Relaxed structures from a DFT study of Al on Ni's site paired with one Ni vacancy in Ni2Al3 (P-3m1)

They can include metastable forms and reference structures, such as a clean host or a free molecule. Learned potentials proposed many of the starting structures, and made any amorphous part.

A periodic cell (Al82Ni52), relaxed in r2SCAN:
134
Lattice="-6.009 -10.4079 0 -12.018 0 0 0 0 -14.5993" pbc="T T T"
Al -6.009 -10.407 -14.583
Al -12.027 -6.932 -14.583
Al -8.013 -6.938 -14.591
Al -4.009 -6.94 -14.588
Al -14.021 -3.482 -14.581
Al -6.017 -3.483 -14.588
Al -8.028 0 -14.582
Al -4.016 -0.004 -14.593
Ni -14.026 -8.095 -13.863
Ni -10.024 -8.12 -13.874
Ni -6.015 -8.097 -13.861
Ni -4.009 -4.629 -13.862
Ni -6.006 -1.154 -13.865
Ni -2.028 -1.151 -13.867
Ni -11.95 -4.583 -13.794
Ni -8.08 -4.595 -13.824
Ni -10.025 -1.236 -13.818
Al -12.029 -9.254 -12.861
Al -16.032 -9.215 -12.882
Al -8.017 -9.25 -12.867
Al -10.024 -5.938 -12.893
Al -14.034 -5.788 -12.866
Al -5.984 -5.803 -12.882
Al -7.902 -2.253 -12.886
Al -4.018 -2.321 -12.861
Al -12.161 -2.245 -12.881
Al -10.04 -3.486 -12.07
Al -14.027 -8.105 -11.416
Al -10.022 -8.139 -11.399
Al -6.024 -8.099 -11.415
Al -7.878 -4.715 -11.391
Al -4.021 -4.622 -11.413
Al -5.998 -1.15 -11.395
Al -2.054 -1.135 -11.399
Al -10.025 -0.995 -11.395
Al -12.148 -4.698 -11.284
Ni -9.998 -5.722 -10.47
Ni -8.139 -2.387 -10.456
Ni -11.964 -2.329 -10.452
Ni -12.029 -9.258 -10.413
Ni -8.03 -9.254 -10.413
Ni -16.03 -9.235 -10.408
Ni -14.06 -5.802 -10.406
Ni -6.002 -5.794 -10.405
Ni -4.023 -2.316 -10.409
Al -6.026 -10.4 -9.706
Al -8.023 -6.951 -9.695
Al -12.018 -6.905 -9.733
Al -4.023 -6.948 -9.691
Al -13.995 -3.482 -9.723
Al -6.035 -3.471 -9.68
Al -8.024 -0.015 -9.69
Al -4.018 0.001 -9.672
Al -10.154 -3.547 -9.392
Ni -14.014 -8.081 -8.993
Ni -10.044 -8.073 -8.973
Ni -6.018 -8.095 -8.995
Ni -8.056 -4.639 -8.956
Ni -3.993 -4.624 -8.991
Ni -10.038 -1.178 -8.976
Ni -6.024 -1.165 -8.989
Ni -2.011 -1.18 -8.989
Al -16.031 -9.255 -7.987
Al -12.05 -9.262 -7.998
Al -8.001 -9.261 -7.998
Al -14.086 -5.818 -7.989
Al -10.004 -5.844 -7.976
Al -6.002 -5.793 -7.991
Al -8.007 -2.294 -8.001
Al -4.018 -2.326 -7.991
Al -12.063 -2.201 -7.977
Al -11.998 -4.617 -6.563
Al -10.023 -8.188 -6.546
Al -14.025 -8.111 -6.543
Al -6.016 -8.097 -6.547
Al -7.955 -4.592 -6.543
Al -4.025 -4.626 -6.542
Al -10.006 -1.157 -6.536
Al -6.019 -1.159 -6.544
Al -2.037 -1.142 -6.536
Ni -16.029 -9.252 -5.551
Ni -12.016 -9.232 -5.552
Ni -8.025 -9.231 -5.553
Ni -13.978 -5.782 -5.575
Ni -12.006 -2.346 -5.563
Ni -4.011 -2.317 -5.551
Ni -6.036 -5.793 -5.548
Ni -8.035 -2.337 -5.548
Al -16.02 -6.935 -4.859
Al -0.008 -0.009 -4.853
Al -11.973 -6.916 -4.802
Al -8.062 -6.917 -4.804
Al -10.018 -3.519 -4.786
Al -6.001 -3.466 -4.829
Al -2.014 -3.468 -4.849
Al -8.015 -0.004 -4.843
Al -4.014 -0.02 -4.821
Ni -14.022 -8.092 -4.129
Ni -10.02 -8.123 -4.132
Ni -6.013 -8.097 -4.13
Ni -12.044 -4.615 -4.122
Ni -7.996 -4.62 -4.129
Ni -4.003 -4.633 -4.128
Ni -10.022 -1.159 -4.127
Ni -6.018 -1.159 -4.128
Ni -2.005 -1.162 -4.13
Al -10.023 -5.782 -3.213
Al -12.029 -9.26 -3.128
Al -8.009 -9.261 -3.13
Al -16.029 -9.246 -3.136
Al -14.031 -5.785 -3.136
Al -5.998 -5.793 -3.132
Al -12.025 -2.313 -3.13
Al -8.019 -2.311 -3.127
Al -4.009 -2.319 -3.129
Al -14.019 -8.098 -1.689
Al -10.021 -8.087 -1.703
Al -6.02 -8.103 -1.689
Al -12.035 -4.651 -1.685
Al -8.005 -4.655 -1.696
Al -4.006 -4.622 -1.685
Al -6.01 -1.159 -1.69
Al -2.013 -1.159 -1.691
Al -10.023 -1.13 -1.687
Ni -16.03 -9.252 -0.689
Ni -12.024 -9.254 -0.685
Ni -8.021 -9.255 -0.687
Ni -14.025 -5.785 -0.682
Ni -10.018 -5.801 -0.711
Ni -6.013 -5.787 -0.691
Ni -12.035 -2.307 -0.699
Ni -8.008 -2.31 -0.701
Ni -4.012 -2.316 -0.687
Al -10.02 -3.476 -0.202

A periodic cell (Al82Ni52), relaxed in r2SCAN:
134
Lattice="-6.009 -10.4079 0 -12.018 0 0 0 0 -14.5993" pbc="T T T"
Al -10.016 -10.402 -14.594
Al -6.013 -3.471 -14.594
Al -2.005 -3.468 -14.594
Ni -14.022 -8.091 -13.88
Ni -10.015 -8.083 -13.872
Ni -6.01 -8.094 -13.887
Ni -12.015 -4.628 -13.913
Ni -8.021 -4.631 -13.872
Ni -4.008 -4.627 -13.881
Ni -10.019 -1.157 -13.879
Ni -6.011 -1.155 -13.897
Ni -2.003 -1.154 -13.881
Al -12.032 -9.259 -12.899
Al -16.029 -9.248 -12.89
Al -7.991 -9.25 -12.901
Al -14.055 -5.797 -12.892
Al -10.003 -5.789 -12.901
Al -6 -5.801 -12.901
Al -12.022 -2.276 -12.892
Al -8.012 -2.297 -12.899
Al -4.01 -2.311 -12.892
Al -12.053 -4.606 -11.577
Al -10.002 -8.179 -11.456
Al -7.932 -4.594 -11.457
Al -6.016 -1.152 -11.456
Al -14.023 -8.111 -11.441
Al -6.008 -8.095 -11.443
Al -4.042 -4.629 -11.448
Al -10.002 -1.147 -11.441
Al -2.018 -1.124 -11.448
Ni -16.022 -9.252 -10.451
Ni -12.011 -9.272 -10.456
Ni -7.99 -2.309 -10.456
Ni -4.054 -2.285 -10.459
Ni -8.016 -9.233 -10.448
Ni -13.92 -5.75 -10.389
Ni -6.027 -5.788 -10.448
Ni -11.995 -2.416 -10.389
Al -2.13 -3.396 -9.875
Al -11.951 -7.026 -9.807
Al -16.022 -6.94 -9.767
Al -9.906 -3.483 -9.807
Al -12.015 -0.001 -9.767
Al -8.038 -6.924 -9.72
Al -6 -3.467 -9.709
Al -8.013 0.001 -9.722
Al -4.003 -0.009 -9.709
Ni -14.018 -8.092 -9.019
Ni -10.002 -8.117 -9.02
Ni -6.005 -8.097 -9.023
Al -12.076 -4.592 -9.038
Ni -7.986 -4.626 -9.02
Ni -4.008 -4.633 -9.021
Ni -10.016 -1.161 -9.019
Ni -6.01 -1.156 -9.022
Ni -1.997 -1.15 -9.021
Al -9.925 -5.834 -8.074
Al -12.019 -9.262 -8.02
Al -7.996 -9.253 -8.018
Al -16.03 -9.248 -8.024
Al -14.178 -5.863 -7.962
Al -5.999 -5.795 -8.018
Al -8.003 -2.307 -8.02
Al -4.009 -2.311 -8.022
Al -12.026 -2.136 -7.962
Al -14.014 -8.134 -6.562
Al -10.02 -8.104 -6.574
Al -6.007 -8.096 -6.575
Al -8.006 -4.617 -6.575
Al -4.038 -4.597 -6.557
Al -6.01 -1.156 -6.571
Al -9.977 -1.143 -6.562
Al -2.044 -1.143 -6.557
Al -12.021 -4.623 -6.482
Ni -16.023 -9.252 -5.572
Ni -12.018 -9.252 -5.574
Ni -8.015 -9.248 -5.574
Ni -14.024 -5.782 -5.571
Ni -10.019 -5.779 -5.592
Ni -6.013 -5.781 -5.574
Ni -12.02 -2.31 -5.571
Ni -8.012 -2.313 -5.574
Ni -4.013 -2.308 -5.574
Al -6.011 -10.405 -4.869
Al -12.018 -6.941 -4.852
Al -8.016 -6.936 -4.873
Al -4.009 -6.938 -4.869
Al -10.012 -3.468 -4.851
Al -10.018 -10.405 -4.849
Al -6.013 -3.467 -4.849
Al -2.012 -3.464 -4.843
Al -8.011 -0.001 -4.843
Ni -10.016 -8.094 -4.154
Ni -6.01 -8.094 -4.153
Ni -8.013 -4.625 -4.154
Ni -14.024 -8.092 -4.147
Ni -12.024 -4.622 -4.121
Ni -4.009 -4.626 -4.146
Ni -10.019 -1.155 -4.147
Ni -6.01 -1.155 -4.149
Ni -2.005 -1.153 -4.146
Al -16.028 -9.249 -3.151
Al -12.018 -9.248 -3.15
Al -8.012 -9.247 -3.152
Al -10.013 -5.783 -3.158
Al -6.012 -5.784 -3.152
Al -8.015 -2.314 -3.15
Al -14.028 -5.784 -3.147
Al -12.02 -2.305 -3.146
Al -4.008 -2.311 -3.149
Al -14.023 -8.096 -1.707
Al -10.016 -8.093 -1.708
Al -6.01 -8.094 -1.712
Al -12.02 -4.624 -1.713
Al -8.014 -4.625 -1.708
Al -4.01 -4.622 -1.706
Al -10.015 -1.154 -1.707
Al -6.01 -1.156 -1.711
Al -2.008 -1.155 -1.706
Ni -16.025 -9.251 -0.709
Ni -12.018 -9.249 -0.711
Ni -8.015 -9.249 -0.712
Ni -14.024 -5.781 -0.71
Ni -10.015 -5.782 -0.72
Ni -6.012 -5.78 -0.712
Ni -12.02 -2.31 -0.71
Ni -8.014 -2.314 -0.711
Ni -4.008 -2.311 -0.708
Al -14.024 -10.406 -0.002
Al -6.009 -10.405 -0.011
Al -12.021 -6.94 -0.01
Al -8.012 -6.938 -0.018
Al -4.008 -6.94 -0.011
Al -10.015 -3.466 -0.01

A periodic cell (Al82Ni52), relaxed in r2SCAN:
134
Lattice="-6.009 -10.4079 0 -12.018 0 0 0 0 -14.5993" pbc="T T T"
Al -14.018 -3.472 -14.596
Ni -14.023 -8.095 -13.887
Ni -10.015 -8.104 -13.901
Ni -6.004 -8.098 -13.886
Ni -12.017 -4.629 -13.872
Ni -8.011 -4.626 -13.892
Ni -4.005 -4.625 -13.886
Ni -10.017 -1.154 -13.893
Ni -6.01 -1.155 -13.897
Ni -2.006 -1.157 -13.898
Al -10.012 -5.791 -12.982
Al -12.053 -9.261 -12.905
Al -7.98 -9.259 -12.911
Al -16.026 -9.249 -12.893
Al -14.029 -5.789 -12.887
Al -5.988 -5.806 -12.904
Al -12.019 -2.3 -12.898
Al -8.022 -2.276 -12.906
Al -4.01 -2.31 -12.894
Al -10.01 -8.267 -11.499
Al -7.871 -4.547 -11.492
Al -10.022 -1.134 -11.452
Al -2.033 -1.142 -11.453
Al -14.028 -8.099 -11.444
Al -6.016 -8.095 -11.441
Al -12.109 -4.574 -11.392
Al -4.023 -4.607 -11.445
Al -5.998 -1.154 -11.446
Ni -12.054 -2.27 -10.476
Ni -8.015 -2.306 -10.464
Ni -16.025 -9.249 -10.443
Ni -12.018 -9.241 -10.443
Ni -8.022 -9.248 -10.439
Ni -14.05 -5.781 -10.445
Al -9.965 -5.834 -10.423
Ni -6.016 -5.773 -10.44
Ni -4.015 -2.306 -10.439
Al -14.024 -10.401 -9.752
Al -6.009 -10.394 -9.758
Al -4.018 -6.937 -9.757
Al -14.001 -3.484 -9.756
Al -10.104 -3.38 -9.755
Al -10.017 -10.398 -9.69
Al -6.02 -3.47 -9.698
Al -7.891 -7 -9.57
Al -12.137 -6.921 -9.646
Ni -10.043 -7.981 -9.05
Ni -14.049 -8.097 -9.011
Ni -5.964 -8.114 -9.008
Ni -8.153 -4.64 -9.045
Ni -3.995 -4.618 -9.02
Ni -10.019 -1.157 -9
Ni -6.01 -1.153 -9.017
Ni -2 -1.177 -9.017
Al -12.049 -9.272 -8.025
Al -7.981 -9.298 -8.017
Al -16.02 -9.241 -8.014
Al -14.116 -5.815 -8.012
Al -5.959 -5.781 -8.018
Al -4.007 -2.312 -8.019
Al -12.044 -2.219 -8.042
Al -7.966 -2.25 -8.048
Al -10.003 -5.826 -7.816
Ni -9.998 -3.417 -7.284
Al -10.008 -8.209 -6.579
Al -14.017 -8.11 -6.565
Al -6.009 -8.095 -6.57
Al -7.91 -4.594 -6.56
Al -4.016 -4.608 -6.562
Al -6.002 -1.158 -6.568
Al -2.011 -1.164 -6.564
Al -12.049 -4.627 -6.55
Al -10.001 -1.073 -6.547
Ni -16.022 -9.245 -5.567
Ni -12.006 -9.234 -5.58
Ni -8.015 -9.242 -5.58
Ni -13.977 -5.782 -5.598
Ni -6.031 -5.787 -5.582
Ni -11.961 -2.358 -5.609
Ni -8.058 -2.345 -5.594
Ni -4 -2.315 -5.574
Al -16.016 -6.929 -4.877
Al -8.066 -6.916 -4.856
Al -5.996 -3.458 -4.851
Al -2.003 -3.463 -4.857
Al -12.017 -0.009 -4.868
Al -8.005 -0.003 -4.862
Al -4.003 -0.022 -4.856
Al -11.959 -6.918 -4.835
Al -10.009 -3.558 -4.784
Ni -14.015 -8.089 -4.159
Ni -10.011 -8.134 -4.156
Ni -6.008 -8.093 -4.162
Ni -3.999 -4.63 -4.156
Ni -6.013 -1.158 -4.159
Ni -1.991 -1.163 -4.16
Ni -12.055 -4.623 -4.121
Ni -7.967 -4.625 -4.133
Ni -10.013 -1.161 -4.141
Al -12.026 -9.257 -3.158
Al -7.997 -9.256 -3.161
Al -16.022 -9.245 -3.154
Al -14.029 -5.786 -3.152
Al -10.012 -5.796 -3.237
Al -5.991 -5.793 -3.153
Al -12.017 -2.318 -3.157
Al -8.009 -2.313 -3.156
Al -4.002 -2.321 -3.155
Al -14.019 -8.092 -1.715
Al -10.014 -8.087 -1.729
Al -6.007 -8.097 -1.716
Al -12.007 -4.636 -1.708
Al -8.021 -4.636 -1.72
Al -4.003 -4.625 -1.709
Al -10.016 -1.16 -1.714
Al -6.008 -1.163 -1.716
Al -1.999 -1.163 -1.717
Ni -10.011 -5.789 -0.753
Ni -16.024 -9.25 -0.713
Ni -12.016 -9.252 -0.724
Ni -8.012 -9.254 -0.726
Ni -14.021 -5.784 -0.705
Ni -6.007 -5.784 -0.714
Ni -12.017 -2.315 -0.712
Ni -8.012 -2.317 -0.718
Ni -4.006 -2.314 -0.721
Al -14.023 -10.407 -0.023
Al -16.022 -6.94 -0.015
Al -12.02 -6.94 -0.016
Al -8.007 -6.944 -0.025
Al -10.018 -3.47 -0.016
Al -6.009 -3.47 0
Al -12.016 -0.001 -0.018
Al -4.007 -0.002 -0.005

A periodic cell (Al82Ni52), relaxed in r2SCAN:
134
Lattice="-6.009 -10.4079 0 -12.018 0 0 0 0 -14.5993" pbc="T T T"
Ni -14.043 -8.082 -13.902
Ni -10.042 -8.073 -13.889
Ni -6.034 -8.081 -13.901
Ni -12.028 -4.62 -13.882
Ni -8.045 -4.613 -13.889
Ni -4.024 -4.612 -13.904
Ni -10.037 -1.143 -13.902
Ni -6.029 -1.145 -13.903
Ni -2.024 -1.148 -13.904
Al -12.071 -9.256 -12.914
Al -16.051 -9.236 -12.91
Al -8.02 -9.244 -12.914
Al -14.043 -5.769 -12.904
Al -10.034 -5.771 -12.877
Al -6.02 -5.779 -12.914
Al -12.04 -2.3 -12.904
Al -8.034 -2.265 -12.914
Al -4.024 -2.303 -12.901
Al -10.076 -8.19 -11.478
Al -14.052 -8.083 -11.464
Al -6.02 -8.089 -11.456
Al -4.033 -4.615 -11.465
Al -7.96 -4.525 -11.478
Al -6.018 -1.151 -11.458
Al -10.041 -1.135 -11.464
Al -2.025 -1.139 -11.465
Al -12.079 -4.591 -11.409
Ni -16.053 -9.235 -10.467
Ni -12.039 -9.231 -10.465
Ni -8.056 -9.216 -10.475
Ni -14.031 -5.787 -10.462
Ni -6.062 -5.762 -10.475
Ni -12.018 -2.302 -10.462
Ni -8.04 -2.305 -10.465
Ni -4.015 -2.308 -10.457
Al -8.167 -6.849 -10.072
Al -14.047 -10.393 -9.766
Al -6.035 -10.369 -9.771
Al -12.016 -6.897 -9.786
Al -4.053 -6.935 -9.771
Al -13.99 -3.487 -9.796
Al -10.049 -3.492 -9.786
Al -10.04 -10.407 -9.745
Al -6.023 -3.448 -9.745
Ni -14.042 -8.073 -9.044
Ni -9.999 -8.041 -8.999
Ni -6.156 -8.01 -8.997
Ni -8.05 -4.667 -8.998
Ni -3.972 -4.604 -9.043
Ni -2.006 -1.197 -9.043
Ni -10.045 -1.149 -9.043
Ni -6.034 -1.142 -9.037
Al -10.196 -5.678 -8.172
Al -8.042 -9.41 -8.063
Al -12.076 -9.261 -8.056
Al -16.033 -9.246 -8.061
Al -5.887 -5.677 -8.063
Al -8.033 -2.259 -8.056
Al -14.077 -5.815 -8.041
Al -4.027 -2.301 -8.041
Al -12.018 -2.248 -8.041
Al -8.064 -6.909 -7.405
Al -10.166 -8.159 -6.568
Al -14.045 -8.098 -6.59
Al -5.922 -8.145 -6.572
Al -12.032 -4.618 -6.559
Al -3.996 -4.591 -6.571
Al -8.032 -4.463 -6.568
Al -2.029 -1.183 -6.571
Al -10.024 -1.134 -6.59
Al -6.024 -1.148 -6.59
Ni -9.962 -5.813 -5.661
Ni -16.038 -9.244 -5.588
Ni -12.056 -9.246 -5.586
Ni -8.036 -9.169 -5.635
Ni -14.023 -5.766 -5.611
Ni -6.093 -5.803 -5.635
Ni -12.033 -2.32 -5.611
Ni -8.036 -2.283 -5.586
Ni -4.021 -2.305 -5.593
Al -14.043 -10.395 -4.863
Al -10.03 -10.402 -4.872
Al -6.039 -10.404 -4.881
Al -12.031 -6.921 -4.862
Al -4.024 -6.915 -4.881
Al -10.037 -3.467 -4.862
Al -6.021 -3.46 -4.872
Al -2.019 -3.46 -4.857
Al -8.032 -6.927 -4.666
Ni -14.042 -8.082 -4.171
Ni -10.045 -8.094 -4.153
Ni -6.017 -8.09 -4.157
Ni -12.037 -4.615 -4.154
Ni -8.028 -4.601 -4.153
Ni -4.02 -4.614 -4.167
Ni -2.02 -1.15 -4.167
Ni -10.037 -1.145 -4.171
Ni -6.031 -1.144 -4.169
Al -8.032 -9.269 -3.169
Al -16.044 -9.24 -3.164
Al -12.041 -9.242 -3.161
Al -14.038 -5.777 -3.17
Al -10.056 -5.759 -3.172
Al -6.004 -5.756 -3.169
Al -12.031 -2.3 -3.17
Al -8.031 -2.298 -3.161
Al -4.033 -2.297 -3.167
Al -14.043 -8.081 -1.726
Al -10.033 -8.079 -1.72
Al -6.035 -8.08 -1.724
Al -12.042 -4.612 -1.712
Al -8.035 -4.618 -1.719
Al -4.019 -4.609 -1.721
Al -2.024 -1.153 -1.721
Al -10.039 -1.145 -1.726
Al -6.027 -1.146 -1.724
Ni -16.047 -9.239 -0.728
Ni -12.04 -9.239 -0.727
Ni -8.036 -9.239 -0.727
Ni -14.043 -5.77 -0.726
Ni -10.035 -5.771 -0.721
Ni -6.031 -5.768 -0.727
Ni -12.039 -2.3 -0.727
Ni -8.034 -2.3 -0.727
Ni -4.026 -2.301 -0.726
Al -14.045 -10.394 -0.03
Al -10.036 -10.393 -0.007
Al -6.03 -10.395 -0.017
Al -12.041 -6.925 -0.014
Al -8.035 -6.926 -0.019
Al -4.028 -6.926 -0.017
Al -10.038 -3.456 -0.014
Al -6.033 -3.458 -0.007
Al -2.017 -3.462 0.001

A periodic cell (Al82Ni52), relaxed in r2SCAN:
134
Lattice="-6.009 -10.4079 0 -12.018 0 0 0 0 -14.5993" pbc="T T T"
Al -14.02 -10.405 -14.595
Al -10.02 -10.399 -14.591
Al -6.02 -10.401 -14.595
Al -6.016 -3.454 -14.595
Al -2.008 -3.46 -14.597
Al -10.015 -3.46 -14.482
Ni -14.027 -8.086 -13.893
Ni -10.018 -8.087 -13.893
Ni -6.012 -8.085 -13.895
Ni -12.032 -4.628 -13.872
Ni -8.004 -4.627 -13.87
Ni -4.012 -4.623 -13.896
Ni -10.019 -1.132 -13.866
Ni -6.01 -1.147 -13.887
Ni -2.011 -1.149 -13.883
Al -16.025 -9.238 -12.886
Al -12.029 -9.244 -12.89
Al -8.01 -9.243 -12.892
Al -14.032 -5.786 -12.891
Al -10.016 -5.79 -12.895
Al -6.007 -5.782 -12.895
Al -12.03 -2.3 -12.875
Al -8.003 -2.301 -12.888
Al -4.011 -2.314 -12.889
Al -10.018 -8.099 -11.45
Al -4.008 -4.628 -11.452
Al -14.02 -8.097 -11.445
Al -6.012 -8.097 -11.449
Al -12.019 -4.635 -11.449
Al -8.012 -4.63 -11.448
Al -10.01 -1.155 -11.438
Al -6.009 -1.153 -11.442
Al -2.011 -1.15 -11.445
Ni -8.013 -9.258 -10.452
Ni -10.018 -5.79 -10.456
Ni -6.005 -5.789 -10.452
Ni -12.016 -2.316 -10.467
Ni -8.011 -2.314 -10.456
Ni -4.007 -2.312 -10.452
Ni -16.022 -9.258 -10.443
Ni -12.018 -9.258 -10.45
Ni -14.022 -5.785 -10.45
Al -16.023 -6.942 -9.76
Al -10.007 -3.482 -9.757
Al -6.007 -3.478 -9.762
Al -2.008 -3.475 -9.751
Al -12.021 -6.942 -9.733
Al -8.009 -6.942 -9.748
Al -12.013 -0.002 -9.742
Al -8.011 -0.004 -9.734
Al -4.01 -0.007 -9.722
Ni -14.023 -8.101 -9.018
Ni -10.013 -8.105 -9.034
Ni -6.008 -8.1 -9.024
Ni -12.018 -4.627 -9.029
Ni -8.003 -4.634 -9.026
Ni -4.01 -4.629 -9.026
Ni -9.999 -1.175 -9.001
Ni -6.019 -1.171 -9.009
Ni -2.001 -1.16 -9.021
Al -9.992 -5.81 -8.053
Al -12.027 -2.32 -8.098
Al -16.03 -9.217 -8.035
Al -12.018 -9.244 -8.032
Al -8.007 -9.227 -8.032
Al -14.059 -5.8 -8.039
Al -5.983 -5.802 -8.038
Al -7.979 -2.37 -8.04
Al -4.019 -2.34 -8.037
Al -14.008 -8.11 -6.576
Al -10.029 -8.117 -6.583
Al -6.008 -8.106 -6.575
Al -12.027 -4.796 -6.636
Al -7.976 -4.736 -6.588
Al -4.007 -4.618 -6.577
Al -9.885 -1.081 -6.615
Al -5.964 -1.123 -6.577
Al -2.114 -1.099 -6.61
Ni -16.001 -9.28 -5.578
Ni -12.034 -9.278 -5.575
Ni -8.013 -9.256 -5.575
Ni -14.023 -5.785 -5.585
Ni -10.019 -5.794 -5.62
Ni -5.991 -5.776 -5.59
Ni -4.036 -2.318 -5.576
Al -11.927 -2.364 -5.525
Al -16.014 -6.949 -4.888
Al -12.024 -6.943 -4.861
Al -8.011 -6.897 -4.911
Al -6.128 -3.473 -4.883
Al -10.014 -10.398 -4.834
Al -9.623 -3.582 -4.837
Al -8.011 -0.035 -4.805
Al -6.008 -10.294 -4.735
Al -2.097 -3.529 -4.742
Ni -14.021 -8.094 -4.158
Ni -9.997 -8.066 -4.153
Ni -4.067 -4.637 -4.153
Ni -11.935 -4.513 -4.204
Ni -10.078 -1.262 -4.187
Ni -1.958 -1.185 -4.192
Ni -6.026 -8.033 -4.148
Ni -6.003 -1.175 -4.143
Al -16.013 -9.216 -3.155
Al -12.008 -9.242 -3.154
Al -8.031 -9.221 -3.152
Al -14.031 -5.807 -3.163
Al -10.059 -5.828 -3.182
Al -5.968 -5.799 -3.155
Al -4.036 -2.313 -3.151
Al -7.96 -2.214 -3.177
Al -12.109 -2.261 -3.019
Ni -10.013 -3.436 -2.417
Al -14.011 -8.097 -1.71
Al -10.025 -8.09 -1.704
Al -6.015 -8.102 -1.707
Al -12.076 -4.65 -1.695
Al -7.976 -4.614 -1.698
Al -3.995 -4.615 -1.712
Al -10.015 -1.077 -1.684
Al -6.002 -1.134 -1.695
Al -2.05 -1.125 -1.695
Ni -10.011 -5.723 -0.752
Ni -16.025 -9.243 -0.715
Ni -12.018 -9.243 -0.709
Ni -8.022 -9.241 -0.716
Ni -14.023 -5.778 -0.72
Ni -6.029 -5.764 -0.735
Ni -11.99 -2.325 -0.681
Ni -8.05 -2.322 -0.73
Ni -4.013 -2.304 -0.711
Al -12.014 -6.93 0
Al -8.022 -6.931 0
Al -4.015 -6.929 -0.013

A periodic cell (Al82Ni52), relaxed in r2SCAN:
134
Lattice="-6.009 -10.4079 0 -12.018 0 0 0 0 -14.5993" pbc="T T T"
Al -6.009 -10.404 -14.584
Al -12.021 -6.941 -14.597
Al -8.016 -6.946 -14.583
Al -10.017 -3.466 -14.59
Al -6.011 -3.464 -14.594
Al -2.006 -3.466 -14.58
Al -8.014 0 -14.596
Al -4.009 -0.003 -14.596
Ni -14.024 -8.091 -13.886
Ni -10.018 -8.099 -13.885
Ni -6.009 -8.092 -13.882
Ni -12.019 -4.63 -13.877
Ni -8.015 -4.63 -13.863
Ni -4.01 -4.626 -13.884
Ni -10.015 -1.151 -13.884
Ni -6.01 -1.155 -13.898
Ni -2.006 -1.154 -13.885
Al -12.023 -9.252 -12.891
Al -8.012 -9.253 -12.888
Al -16.023 -9.248 -12.885
Al -14.023 -5.784 -12.887
Al -10.022 -5.788 -12.888
Al -6.008 -5.783 -12.881
Al -12.015 -2.313 -12.878
Al -8.012 -2.309 -12.903
Al -4.01 -2.313 -12.89
Al -8.016 -4.627 -11.454
Al -6.008 -1.156 -11.453
Al -14.021 -8.094 -11.445
Al -10.016 -8.103 -11.448
Al -6.009 -8.097 -11.442
Al -12.021 -4.632 -11.444
Al -4.004 -4.629 -11.444
Al -10.01 -1.153 -11.446
Al -2.005 -1.156 -11.449
Ni -12.017 -9.257 -10.451
Ni -10.017 -5.787 -10.456
Ni -12.014 -2.314 -10.468
Ni -8.011 -2.31 -10.473
Ni -4.005 -2.313 -10.451
Ni -16.023 -9.252 -10.443
Ni -8.01 -9.257 -10.447
Ni -14.023 -5.784 -10.443
Ni -6.01 -5.785 -10.441
Al -14.019 -10.406 -9.758
Al -8.011 -6.942 -9.752
Al -10.012 -3.474 -9.755
Al -6.006 -3.472 -9.77
Al -18.021 -10.406 -9.743
Al -12.021 -6.943 -9.742
Al -4.008 -6.938 -9.734
Al -2.006 -3.476 -9.745
Al -4.005 -0.007 -9.733
Ni -14.022 -8.098 -9.024
Ni -10.016 -8.109 -9.031
Ni -6.01 -8.092 -9.015
Ni -12.012 -4.629 -9.019
Ni -8.014 -4.62 -9.048
Ni -4.016 -4.627 -9.015
Ni -10 -1.163 -9.007
Ni -6.009 -1.16 -9.02
Ni -1.997 -1.161 -9.029
Al -10.009 -5.843 -8.055
Al -12.016 -2.314 -8.096
Al -7.973 -2.309 -8.082
Al -16.022 -9.242 -8.03
Al -12.029 -9.239 -8.038
Al -8.006 -9.233 -8.032
Al -14.04 -5.787 -8.029
Al -6.019 -5.778 -8.013
Al -4.011 -2.335 -8.041
Al -8.103 -4.598 -6.69
Al -14.019 -8.096 -6.578
Al -10.047 -8.13 -6.583
Al -5.984 -8.108 -6.582
Al -11.969 -4.765 -6.614
Al -4.005 -4.62 -6.572
Al -9.856 -1.14 -6.586
Al -5.958 -1.107 -6.588
Al -2.07 -1.13 -6.62
Ni -16.001 -9.257 -5.59
Ni -12.032 -9.275 -5.583
Ni -8.009 -9.314 -5.595
Ni -14.02 -5.779 -5.591
Ni -3.99 -2.299 -5.59
Ni -9.976 -5.787 -5.548
Ni -6.11 -5.695 -5.528
Al -11.889 -2.373 -5.493
Ni -9.784 -3.352 -5.139
Al -8.025 -7.072 -5.035
Al -12.025 -6.949 -4.882
Al -4.013 -6.928 -4.902
Al -5.982 -3.374 -4.918
Al -8.009 -0.004 -4.804
Al -3.995 -0.001 -4.833
Al -6.006 -10.285 -4.742
Al -2.078 -3.523 -4.742
Ni -14.023 -8.075 -4.151
Ni -10.022 -8.103 -4.152
Al -8.118 -4.659 -4.196
Ni -11.98 -4.555 -4.194
Ni -1.93 -1.192 -4.194
Ni -10.088 -1.117 -4.161
Ni -5.997 -1.139 -4.151
Ni -6.015 -8.032 -4.148
Ni -4.043 -4.637 -4.142
Al -8.077 -2.219 -3.258
Al -16.014 -9.215 -3.151
Al -12.015 -9.239 -3.151
Al -8.028 -9.235 -3.155
Al -14.013 -5.798 -3.158
Al -10.174 -5.863 -3.113
Al -5.921 -5.829 -3.101
Al -4.014 -2.297 -3.149
Al -11.972 -2.32 -3.014
Al -14.016 -8.095 -1.706
Al -10.014 -8.127 -1.694
Al -6.018 -8.117 -1.696
Al -12.051 -4.622 -1.686
Al -3.983 -4.603 -1.7
Al -6.029 -1.163 -1.721
Al -2.007 -1.153 -1.707
Al -9.998 -1.117 -1.697
Al -8.019 -4.623 -1.63
Ni -12.024 -9.255 -0.712
Ni -8.011 -9.257 -0.716
Ni -16.024 -9.24 -0.706
Ni -14.023 -5.78 -0.712
Ni -10.022 -5.783 -0.713
Ni -6.014 -5.779 -0.704
Ni -12.015 -2.311 -0.671
Ni -8.021 -2.314 -0.739
Ni -4.007 -2.311 -0.716
Al -4.008 -6.933 0
